Relaxed structures from a DFT study of the aqueous cleavage of the Si-H bond of SiH3-H by F⁻; 3 further explicit waters

They can include metastable forms and fragments. Learned potentials proposed many of the starting structures.

The reactants' complex (1 F, 10 H, 3 O and 1 Si atoms, charge -1, singlet), relaxed in B3LYP-D4 in a continuum of water:
15
pbc="F F F"
Si -0.639 -1.574 0.88
H -1.554 -1.25 -0.24
F 0.507 1.143 -0.685
O -1.975 1.863 -0.69
O 1.788 1.598 1.512
O 1.38 -0.545 -2.433
H 0.721 -1.86 0.365
H -0.596 -0.453 1.848
H -1.149 -2.785 1.576
H -2.486 1.045 -0.607
H -1.02 1.564 -0.686
H 1.283 1.156 2.21
H 1.28 1.407 0.673
H 1.04 0.092 -1.742
H 1.42 -1.399 -1.979

The products' complex (1 F, 10 H, 3 O and 1 Si atoms, charge -1, singlet), relaxed in B3LYP-D4 in a continuum of water:
15
pbc="F F F"
Si -1.928 0.317 -0.866
H 2.64 -0.394 2.405
F -3.652 0.637 -0.534
O 0.816 -2.094 0.335
O -0.133 -0.016 -1.106
O 1.507 1.694 0.19
H -1.853 1.584 -1.653
H -1.662 0.311 0.6
H -2.309 -0.935 -1.585
H 0.47 -1.334 -0.208
H 1.279 -1.671 1.073
H 1.968 -0.252 2.737
H 0.129 -0.098 -2.036
H 0.907 1.068 -0.299
H 1.822 1.181 0.949

An intermediate (1 F, 10 H, 3 O and 1 Si atoms, charge -1, singlet), relaxed in B3LYP-D4 in a continuum of water:
15
pbc="F F F"
Si -0.135 0.659 -1.65
H -1.671 0.982 -1.635
F 1.722 0.25 -1.621
O -0.287 -0.841 2.044
O -2.555 0.344 0.911
O 2.167 -0.747 0.782
H 0.064 1.127 -3.052
H 0.157 1.59 -0.521
H -0.354 -0.794 -1.39
H -0.459 -1.788 2.161
H 0.584 -0.799 1.577
H -2.322 0.585 -0.007
H -1.737 -0.066 1.276
H 2.063 -0.359 -0.125
H 2.764 -0.143 1.249
